Relaxed structures from a DFT study of gaseous PF4; name: phosphorus tetrafluoride

They can include metastable forms and fragments. An ion may have rearranged or come apart. Learned potentials proposed many of the starting structures.

The neutral form of PF4 (4 F and 1 P atoms, doublet), relaxed in ωB97X-D3(BJ):
5
pbc="F F F"
P 0.153 -0.242 -0.068
F -0.014 1.053 -0.908
F -0.676 0.039 1.215
F 1.56 0.193 0.579
F -1.024 -1.043 -0.819

The cation of PF4 (4 F and 1 P atoms, charge +1, singlet), relaxed in ωB97X-D3(BJ):
5
pbc="F F F"
P 0 0 0
F -0.301 1.299 -0.657
F -0.683 -0.057 1.319
F 1.468 -0.128 0.196
F -0.484 -1.113 -0.858

The anion of PF4 (4 F and 1 P atoms, charge -1, singlet), relaxed in ωB97X-D3(BJ):
5
pbc="F F F"
P 0.128 -0.288 0.361
F 0.266 1.32 0.204
F -1.489 0.006 0.972
F 1.665 -0.404 -0.475
F -0.57 -0.634 -1.061
